Relaxed structures: I4/mmm Pr2O2Te(102) on P-3m1 AgScSe2(10-14)

1 cell of Pr2O2Te(102) on 1 of AgScSe2(10-14), with [010] along [1-210]; the film is strained by −2.2% and −4.7% in the plane and +2.5% along its normal. The learned potential PET-MAD placed the film on the substrate, for up to three pairs of terminations. DFT then relaxed up to 6 Å on each side of the interface, with the rest of the substrate held and the rest of the film rigid, and the same atoms of each slab alone.

The interface (15 Ag, 22 O, 22 Pr, 15 Sc, 30 Se and 11 Te atoms), relaxed in r2SCAN+rVV10:
115
Lattice="3.8851 0 0 0 14.9856 0 0 0 56" pbc="T T F"
Se 1.944 11.603 7.056
Sc 0.001 10.142 8.085
Ag 0.006 2.417 8.159
Se 0 14.815 8.407
Se 1.941 8.29 8.658
Sc 1.942 13.129 9.191
Ag 1.939 5.838 9.524
Se 1.945 3.062 9.843
Se 0.002 11.535 10.307
Ag 3.879 8.644 10.746
Sc 3.882 1.131 10.807
Se 3.884 5.879 11.497
Se 1.942 14.543 11.663
Ag 1.943 11.706 12.327
Sc 1.941 4.234 12.353
Se 1.942 8.931 12.891
Se 0 2.542 13.186
Sc 0 7.247 13.778
Ag 0 14.74 13.778
Se 0 11.952 14.37
Se 1.942 5.564 14.666
Ag 1.942 2.776 15.258
Sc 1.942 10.269 15.258
Se 1.942 14.974 15.85
Se 0 8.585 16.146
Ag 0 5.798 16.738
Sc 0 13.291 16.738
Se 0 3.01 17.33
Se 1.942 11.607 17.626
Sc 1.942 1.327 18.218
Ag 1.942 8.819 18.218
Se 1.942 6.032 18.81
Se 0 14.629 19.105
Sc 0 4.348 19.698
Ag 0 11.841 19.698
Se 0 9.054 20.29
Se 1.942 2.665 20.585
Sc 1.942 7.37 21.177
Ag 1.942 14.863 21.177
Se 1.942 12.075 21.769
Se 0 5.687 22.065
Ag 0 2.899 22.657
Sc 0 10.392 22.657
Se 0 0.111 23.249
Se 1.942 8.708 23.545
Ag 1.939 5.834 24.143
Sc 1.942 13.455 24.119
Se 1.941 3.033 24.727
Se 3.883 11.732 24.987
Ag 3.885 8.734 25.495
Sc 3.884 1.429 25.72
Se 3.879 6.114 26.172
Se 1.941 14.702 26.629
Ag 1.938 12.077 26.926
Sc 1.938 4.392 27.091
Se 1.933 9.338 27.583
Se 3.882 2.79 27.964
Sc 3.874 7.602 28.562
Ag 3.879 10.905 28.552
Se 1.931 5.917 29.327
Pr 1.922 0.221 29.953
O 3.872 8.418 30.382
O 3.865 1.06 30.621
Te 3.867 12.387 30.715
Pr 1.929 9.49 31.232
Pr 3.87 6.267 31.844
O 1.923 14.954 32.301
O 1.927 7.53 32.38
Te 1.925 3.754 32.59
Pr 3.866 1.094 32.951
Pr 1.924 12.97 33.573
Te 3.868 10.189 34.047
O 3.868 6.434 34.162
O 3.867 14.035 34.204
Pr 1.926 7.472 34.809
Pr 3.867 4.348 35.352
Te 1.925 1.68 35.97
O 1.925 5.463 35.994
O 1.925 12.881 35.953
Pr 3.867 13.98 36.588
Pr 1.925 10.799 37.123
O 3.868 4.327 37.722
Te 3.868 8.111 37.739
O 3.867 11.893 37.763
Pr 1.925 5.425 38.357
Pr 3.868 2.244 38.892
O 1.925 3.339 39.532
O 1.925 10.757 39.491
Te 1.925 14.542 39.508
Pr 3.867 11.856 40.126
Pr 1.925 8.675 40.661
O 3.868 2.203 41.26
Te 3.868 5.987 41.277
O 3.867 9.77 41.301
Pr 1.925 3.301 41.895
Pr 3.868 0.12 42.43
O 1.925 8.634 43.029
Te 1.925 12.418 43.046
O 1.925 1.215 43.07
Pr 3.866 9.739 43.689
Pr 1.925 6.583 44.164
O 3.869 0.078 44.831
O 3.868 7.657 44.845
Te 3.868 3.908 44.869
Pr 1.925 1.206 45.45
Pr 3.869 12.99 46.053
O 1.925 6.603 46.576
Te 1.923 10.34 46.62
O 1.927 14.121 46.656
Pr 3.866 7.703 47.173
Pr 1.921 4.612 47.815
Te 3.869 1.893 48.433
O 3.868 5.672 48.404
O 3.871 13.221 48.504
Pr 1.927 14.255 48.899

The strained slab of I4/mmm Pr2O2Te(102) alone (22 O, 22 Pr and 11 Te atoms), relaxed in r2SCAN+rVV10:
55
Lattice="3.8851 0 0 0 14.9856 0 0 0 32" pbc="T T F"
Pr 1.92 14.739 6.638
O 3.862 0.842 6.966
O 3.862 8.366 7.08
Te 3.862 12.148 7.144
Pr 1.92 9.432 7.708
Pr 3.862 6.392 8.392
Te 1.92 3.768 8.941
O 1.92 14.932 8.854
O 1.92 7.491 8.967
Pr 3.862 1.087 9.393
Pr 1.92 12.9 10.089
O 3.862 6.437 10.694
Te 3.862 10.176 10.652
O 3.862 14.036 10.688
Pr 1.92 7.493 11.355
Pr 3.862 4.35 11.835
O 1.92 12.87 12.444
Te 1.92 1.669 12.46
O 1.92 5.452 12.484
Pr 3.862 13.969 13.078
Pr 1.92 10.787 13.613
O 3.863 4.316 14.213
Te 3.863 8.1 14.229
O 3.862 11.882 14.253
Pr 1.92 5.414 14.847
Pr 3.863 2.233 15.382
O 1.92 3.328 16.022
O 1.92 10.746 15.981
Te 1.92 14.531 15.998
Pr 3.862 11.845 16.616
Pr 1.92 8.664 17.151
O 3.863 2.192 17.75
Te 3.863 5.976 17.767
O 3.862 9.759 17.791
Pr 1.92 3.29 18.385
Pr 3.863 0.109 18.92
O 1.92 8.623 19.519
Te 1.92 12.407 19.536
O 1.92 1.204 19.56
Pr 3.861 9.728 20.179
Pr 1.92 6.572 20.654
O 3.864 0.067 21.322
O 3.863 7.646 21.335
Te 3.863 3.897 21.359
Pr 1.92 1.195 21.94
Pr 3.864 12.978 22.543
O 1.92 6.592 23.067
Te 1.918 10.329 23.11
O 1.922 14.11 23.146
Pr 3.861 7.692 23.663
Pr 1.916 4.601 24.305
Te 3.864 1.882 24.923
O 3.863 5.661 24.893
O 3.866 13.21 24.994
Pr 1.922 14.244 25.389
